Relaxed structures from a DFT study of the gas-phase reaction Hf(CH3O)3Cp + Si(O)(OSiH3)2 → Hf(OSi(OCH3)(OSiH3)2)(CH3O)2Cp; second reactant: a molecular model of a silanone, surface modeled: silica

They can include metastable forms and fragments. Learned potentials proposed many of the starting structures.

A free molecule (8 C, 20 H, 1 Hf, 6 O and 3 Si atoms, singlet), relaxed in ωB97X-D3(BJ):
38
pbc="F F F"
Hf 0.642 -1.174 0.107
C 3.799 -1.995 -0.274
H 4.222 -2.647 0.512
H 4.491 -1.148 -0.426
H 3.758 -2.576 -1.214
O 2.536 -1.539 0.093
C -0.76 -2.317 2.843
H -1.597 -2.898 2.412
H -1.187 -1.55 3.512
H -0.145 -3.001 3.454
O 0.009 -1.724 1.845
C -1.339 3.213 -2.432
H -0.903 4.197 -2.193
H -1.32 3.072 -3.523
H -2.388 3.199 -2.09
O -0.593 2.165 -1.832
Si -0.411 2.068 -0.214
O 0.507 0.812 0.161
O -1.9 1.921 0.453
Si -2.458 1.084 1.746
H -2.702 -0.333 1.366
H -1.484 1.118 2.867
H -3.741 1.692 2.177
O 0.256 3.447 0.346
Si 1.568 3.721 1.295
H 1.656 5.185 1.526
H 1.424 3.025 2.599
H 2.81 3.255 0.626
C -1.33 -2.428 -0.822
H -2.086 -2.777 -0.119
C -1.315 -1.17 -1.471
H -2.057 -0.379 -1.366
C -0.146 -1.104 -2.278
H 0.156 -0.243 -2.874
C 0.559 -2.322 -2.126
H 1.508 -2.577 -2.598
C -0.164 -3.138 -1.214
H 0.125 -4.134 -0.875

The reactants' complex (8 C, 20 H, 1 Hf, 6 O and 3 Si atoms, singlet), relaxed in ωB97X-D3(BJ):
38
pbc="F F F"
Hf 0.463 -0.153 -0.714
C -0.083 -2.406 1.69
H 0.538 -3.017 1.024
H -1.124 -2.764 1.672
H 0.31 -2.448 2.716
O -0.034 -1.054 1.229
C 2.859 1.819 -1.783
H 3.334 2.564 -1.12
H 3.651 1.166 -2.19
H 2.387 2.36 -2.623
O 1.915 1.073 -1.078
C 1.616 -3.008 -1.769
H 1.659 -3.869 -1.077
H 2.581 -2.958 -2.305
H 0.821 -3.21 -2.512
O 1.375 -1.825 -1.076
C -1.525 -1.121 -1.882
H -1.72 -2.186 -1.75
C -2.022 -0.074 -1.069
H -2.654 -0.182 -0.187
C -1.499 1.149 -1.564
H -1.676 2.136 -1.137
C -0.681 0.859 -2.684
H -0.123 1.584 -3.275
C -0.689 -0.547 -2.877
H -0.141 -1.091 -3.647
O 0.456 0.395 3.567
Si -0.344 0.273 2.274
O 0.098 1.302 0.989
Si 0.994 2.704 1.202
H 0.405 3.431 2.348
H 0.821 3.508 -0.031
H 2.419 2.401 1.438
O -1.984 0.331 2.325
Si -2.877 0.646 3.679
H -4.3 0.662 3.246
H -2.695 -0.418 4.696
H -2.53 1.969 4.252
